Relaxed structures: Zn on CdS(0001)

The contact is strained to fit the semiconductor's face, in one or more orientations, and the learned potential PET-MAD chose the terminations. DFT then relaxed each cell, with the semiconductor's middle held.

A periodic cell with two interfaces (Cd21S27Zn46), relaxed in r2SCAN:
94
Lattice="0 7.2232 0 -6.2555 -3.6116 0 -0.6562 -1.5461 42.0849" pbc="T T T"
S -6.255 -1.204 1.277
S -2.085 -1.204 1.277
S -4.17 2.408 1.277
Cd -6.256 -3.612 2.111
Cd -4.17 0 2.111
Cd -2.085 3.612 2.111
S -6.256 -3.612 4.666
S -4.17 0 4.666
S -2.085 3.612 4.666
Cd -6.255 -1.204 5.5
Cd -2.085 -1.204 5.5
Cd -4.17 2.408 5.5
S -6.25 -1.202 8.034
S -2.083 -1.19 8.028
S -4.159 2.416 8.103
Cd -6.273 -3.6 8.939
Cd -4.167 -0.017 8.926
Cd -2.046 3.642 8.916
S -1.148 0.696 11.284
S -4.27 -0.932 11.384
S -1.259 4.261 11.37
S -4.422 2.59 11.611
Zn -2.174 -1.082 12.315
Zn -2.272 2.435 12.31
Zn -5.37 -2.698 12.354
Zn -5.457 0.736 12.435
Zn -5.999 -1.068 14.646
Zn -1.581 0.511 14.56
Zn -0.669 5.176 14.62
Zn -3.27 -1.588 14.759
Zn -4.271 1.019 14.821
Zn -2.424 3.028 14.84
Zn -5.132 3.641 14.797
Zn -4.76 -2.137 17.034
Zn -0.307 -0.606 16.989
Zn -1.174 1.95 17.016
Zn -3.879 2.492 17.002
Zn -2.064 4.548 17.037
Zn -2.964 -0.081 17.064
Zn -5.673 0.385 17.083
Zn -6.219 -2.726 19.206
Zn -4.369 -0.66 19.241
Zn -5.298 1.929 19.192
Zn -3.527 3.972 19.182
Zn -1.694 -1.205 19.281
Zn -2.593 1.38 19.272
Zn -0.842 3.435 19.273
Zn -4.661 -2.197 21.306
Zn -3.855 2.401 21.344
Zn -6.523 -4.244 21.411
Zn -5.593 0.308 21.413
Zn -1.995 4.461 21.414
Zn -2.902 -0.18 21.531
Zn -1.157 1.942 21.549
Zn -5.808 -2.554 23.514
Zn -5.499 1.9 23.519
Zn -3.07 3.336 23.546
Zn -4.326 -0.442 23.743
Zn -1.91 -1.663 23.871
Zn -2.057 0.987 23.891
Zn -0.573 3.348 24.581
Zn -6.608 -4.06 25.506
Zn -4.036 -2.333 25.456
Zn -3.86 1.78 25.517
Zn -2.732 -0.336 26.278
S -0.668 3.272 26.947
S -4.819 3.315 27.03
Zn -2.424 4.777 27.539
Zn -4.749 0.402 27.55
Zn -1.074 1.003 27.561
S -4.801 0.845 29.826
S -0.672 0.869 29.844
S -2.721 4.505 29.826
Cd -4.824 -1.55 30.674
Cd -2.739 2.089 30.668
Cd -0.632 5.68 30.665
S -4.825 -1.547 33.211
S -2.743 2.077 33.208
S -0.646 5.682 33.206
Cd -4.823 0.863 34.046
Cd -0.66 0.867 34.044
Cd -2.734 4.483 34.046
S -4.826 0.862 36.585
S -0.656 0.862 36.585
S -2.741 4.473 36.585
Cd -4.826 -1.546 37.419
Cd -2.741 2.066 37.419
Cd -0.656 5.677 37.419
S -4.826 -1.546 39.973
S -2.741 2.066 39.973
S -0.656 5.677 39.973
Cd -4.826 0.862 40.808
Cd -0.656 0.862 40.808
Cd -2.741 4.473 40.808

A periodic cell with two interfaces (Cd28S34Zn61), relaxed in r2SCAN:
123
Lattice="8.3407 0 0 -4.1703 7.2232 0 -2.557 -2.1396 41.5724" pbc="T T T"
S 0 2.408 1.277
S 4.17 2.408 1.277
S -2.085 6.019 1.277
S 2.085 6.019 1.277
Cd 0 0 2.111
Cd 4.17 0 2.111
Cd -2.085 3.612 2.111
Cd 2.085 3.612 2.111
S 0 0 4.666
S 4.17 0 4.666
S -2.085 3.612 4.666
S 2.085 3.612 4.666
Cd 0 2.408 5.5
Cd 4.17 2.408 5.5
Cd -2.085 6.019 5.5
Cd 2.085 6.019 5.5
S 4.206 2.377 8.048
S 2.059 6.01 8.044
S -2.063 6.051 8.047
S 0.006 2.409 8.05
Cd -0.007 -0.039 8.829
Cd -2.098 3.644 8.839
Cd 2.138 3.612 8.829
Cd 4.183 -0.006 8.989
S -0.251 0.151 11.379
S 2.101 3.294 11.38
S -1.81 3.772 11.401
S 4.2 -0.007 11.509
Zn 0.01 2.406 11.462
Zn 3.256 1.742 12.845
Zn -1.058 5.557 12.84
Zn 6.18 -0.069 12.855
Zn 1.763 4.366 13.446
Zn 0.84 -0.055 13.46
Zn -2.545 2.891 13.459
Zn -0.903 1.283 14.775
Zn 1.447 2.187 14.787
Zn -0.511 3.759 14.79
Zn 2.759 0.071 14.948
Zn 4.961 1.171 14.947
Zn 3.711 3.41 14.854
Zn -2.699 5.075 14.876
Zn 0.654 5.935 14.946
Zn 3.224 5.932 14.858
Zn 1.328 -0.028 17.048
Zn 0.006 2.389 17.046
Zn -2.752 2.459 17.042
Zn 1.441 4.73 17.037
Zn -1.446 0.053 17.062
Zn 2.787 2.34 17.052
Zn -4.164 4.81 17.092
Zn -1.309 4.847 17.056
Zn 4.167 -0.035 17.192
Zn 0.012 0.809 19.214
Zn 2.772 0.811 19.224
Zn -1.4 3.193 19.179
Zn 1.368 3.199 19.185
Zn 4.199 3.192 19.229
Zn -2.768 5.599 19.225
Zn 2.787 5.606 19.205
Zn 5.555 0.757 19.259
Zn -0.019 5.576 19.261
Zn 1.39 -0.023 21.338
Zn 2.784 2.419 21.333
Zn 1.374 4.816 21.344
Zn -1.392 -0.026 21.385
Zn 4.185 -0.035 21.41
Zn -2.744 2.387 21.354
Zn -0.005 2.423 21.378
Zn -4.176 4.833 21.357
Zn -1.385 4.813 21.438
Zn 2.744 0.771 23.435
Zn 0.067 0.677 23.501
Zn 1.369 3.179 23.527
Zn 4.281 3.278 23.453
Zn 2.691 5.575 23.503
Zn 5.534 0.804 23.6
Zn -1.326 3.233 23.598
Zn -2.812 5.607 23.655
Zn -0.122 5.689 23.885
Zn 3.227 2.27 25.512
Zn -0.376 -0.806 25.658
Zn -2.722 2.673 25.692
Zn -0.437 1.727 25.751
Zn 1.821 4.866 25.846
S 3.873 -1.118 26.403
Zn -2.454 0.301 26.831
S 1.41 2.751 26.825
Zn 1.589 -0.616 27.122
Zn -1.112 3.962 27.125
Zn -3.981 4.353 27.052
S -2.533 0.28 29.204
S 1.658 0.206 29.322
S -4.617 3.952 29.308
S -0.596 3.875 29.417
Cd 3.737 1.511 30.027
Cd 1.559 5.089 30.028
Cd -0.447 1.429 30.087
Cd -2.611 5.102 30.362
S 3.711 1.483 32.626
S 1.599 5.095 32.63
S -0.47 1.46 32.666
S -2.569 5.092 32.86
Cd -2.565 0.269 33.504
Cd 1.632 0.322 33.516
Cd -4.7 3.867 33.513
Cd -0.444 3.861 33.507
S -2.557 0.268 36.072
S 1.613 0.268 36.072
S -4.642 3.88 36.072
S -0.472 3.88 36.072
Cd -0.472 1.472 36.906
Cd 3.699 1.472 36.906
Cd -2.557 5.084 36.906
Cd 1.613 5.084 36.906
S -0.472 1.472 39.461
S 3.699 1.472 39.461
S -2.557 5.084 39.461
S 1.613 5.084 39.461
Cd -2.557 0.268 40.295
Cd 1.613 0.268 40.295
Cd -4.642 3.88 40.295
Cd -0.472 3.88 40.295
